Relaxed surfaces of CsDyCdTe3 (Cmcm)

Miller indices refer to the conventional cell with roughly a = 4.5 Å, b = 16.9 Å, c = 11.8 Å. A slab's termination, or an adsorbate's site, needn't be the most stable one. Unless it was free, the lattice is the bulk crystal's, which may come from another functional.

A (010) slab (8 Cd, 8 Cs, 8 Dy and 24 Te atoms), relaxed in r2SCAN+rVV10:
48
Lattice="8.976 0 0 0 11.7579 0 0 0 33.15" pbc="T T F"
Cs 6.692 8.818 8.493
Cs 0.051 2.939 8.612
Te 0.005 6.386 10.301
Te 4.477 6.376 10.318
Te 0.005 11.251 10.301
Te 4.477 11.261 10.318
Te 6.667 2.939 11.335
Te 2.32 2.939 11.367
Cd 4.416 8.818 11.638
Cd 0.062 8.818 11.668
Dy 2.26 0.006 12.411
Dy 6.716 0.007 12.404
Dy 2.26 5.872 12.411
Dy 6.716 5.872 12.404
Cd 8.969 2.939 13.038
Cd 4.507 2.939 13.188
Te 6.733 8.818 13.391
Te 2.241 8.818 13.476
Te 4.491 0.507 14.522
Te 8.974 0.537 14.47
Te 8.974 5.342 14.47
Te 4.491 5.372 14.522
Cs 4.52 8.818 16.535
Cs 8.942 8.818 16.52
Cs 2.212 2.939 16.615
Cs 6.766 2.939 16.63
Te 2.242 6.386 18.628
Te 2.242 11.251 18.628
Te 6.734 6.416 18.68
Te 6.734 11.22 18.68
Te 4.491 2.939 19.674
Te 8.975 2.939 19.759
Cd 2.225 8.818 19.962
Cd 6.739 8.818 20.112
Dy 0.016 5.886 20.746
Dy 4.472 5.885 20.739
Dy 0.016 11.751 20.746
Dy 4.472 11.751 20.739
Cd 2.316 2.939 21.512
Cd 6.67 2.939 21.482
Te 0.065 8.818 21.815
Te 4.412 8.818 21.783
Te 2.255 0.497 22.832
Te 6.727 0.507 22.849
Te 2.255 5.382 22.832
Te 6.727 5.372 22.849
Cs 6.681 8.818 24.538
Cs 0.04 2.939 24.657

A (010) slab (4 Cd, 4 Cs, 4 Dy and 12 Te atoms), relaxed in r2SCAN+rVV10 with the first 10 atoms held:
24
Lattice="4.488 0 0 0 11.7579 0 0 0 31.0314" pbc="T T F"
Dy 2.244 0 12.394
Dy 2.244 5.879 12.394
Cd 0 2.939 13.082
Te 2.244 8.818 13.467
Te 0 0.529 14.479
Te 0 5.35 14.479
Cs 2.244 2.939 16.598
Cs 0 8.818 16.552
Te 2.244 6.408 18.671
Te 2.244 11.229 18.671
Cs 0 2.939 8.378
Cs 2.244 8.818 8.356
Te 0 6.426 10.245
Te 0 11.211 10.245
Te 2.244 2.939 11.293
Cd 0 8.818 11.744
Te 0 2.939 19.645
Cd 2.244 8.818 20.155
Dy 0 0.014 20.802
Dy 0 5.865 20.802
Cd 2.244 2.939 21.526
Te 0 8.818 21.89
Te 2.244 0.496 22.803
Te 2.244 5.383 22.803

A (130) slab (6 Cd, 6 Cs, 6 Dy and 18 Te atoms), relaxed in r2SCAN+rVV10 with the first 12 atoms held:
36
Lattice="10.7354 0 0 0 11.7579 0 0 0 26.0048" pbc="T T F"
Cd 4.236 8.818 11.686
Cs 8.381 8.818 12.143
Te 1.456 8.818 12.329
Te 5.324 6.408 12.562
Te 5.324 11.229 12.562
Dy 2.292 0 13.002
Dy 2.292 5.879 13.002
Te 9.996 0.529 13.443
Te 9.996 5.35 13.443
Te 3.129 2.939 13.676
Cs 6.939 2.939 13.862
Cd 0.349 2.939 14.319
Cd 7.011 8.818 8.528
Cs 0.373 8.818 8.61
Te 4.205 8.818 8.789
Te 8 6.344 8.864
Te 8 11.293 8.864
Dy 5.136 0 9.685
Dy 5.136 5.879 9.685
Te 5.834 2.939 9.811
Te 2.088 0.497 9.953
Cs 9.723 2.939 10.006
Te 2.088 5.382 9.953
Cd 3.178 2.939 10.765
Cd 1.407 8.818 15.239
Cs 5.597 8.818 15.999
Te 2.497 6.376 16.051
Te 2.497 11.26 16.051
Te 9.486 8.818 16.193
Dy 10.184 0 16.32
Dy 10.184 5.879 16.32
Te 7.32 0.465 17.141
Te 7.32 5.414 17.141
Te 0.38 2.939 17.216
Cs 4.212 2.939 17.395
Cd 8.309 2.939 17.477

A (041) slab (6 Cd, 6 Cs, 6 Dy and 18 Te atoms), relaxed in r2SCAN+rVV10 with the first 19 atoms held:
36
Lattice="4.488 0 0 2.244 24.9583 0 0 0 31.3466" pbc="T T F"
Te 2.244 6.801 12.953
Dy 4.488 0.065 13.136
Te 2.244 21.894 13.109
Te 4.488 3.194 13.162
Te 4.488 18.287 13.318
Cs 4.488 9.782 14.142
Cd 4.488 22.484 14.769
Te 4.488 13.744 14.933
Dy 2.244 19.484 15.105
Te 2.244 0.265 15.278
Cd 4.488 16.484 15.442
Cs 2.244 4.227 16.069
Te 4.488 20.681 16.893
Te 2.244 10.815 17.048
Dy 2.244 13.945 17.075
Te 2.244 17.074 17.102
Te 4.488 7.208 17.258
Cs 2.244 23.662 18.081
Cd 4.488 11.406 18.708
Cs 4.488 1.713 8.471
Te 2.244 4.63 9.41
Te 4.488 24.94 10.926
Dy 4.488 5.57 11.441
Cd 2.244 2.703 11.488
Cs 2.244 15.494 12.426
Te 4.488 2.649 18.776
Dy 2.244 8.275 19.077
Te 4.488 14.157 19.196
Cd 4.488 5.366 19.432
Te 4.488 9.612 20.822
Dy 2.244 2.812 20.973
Te 4.488 24.462 21.035
Te 2.244 5.981 21.066
Cs 2.244 12.459 21.78
Cd 4.488 0.477 22.258
Te 4.488 3.055 23.061
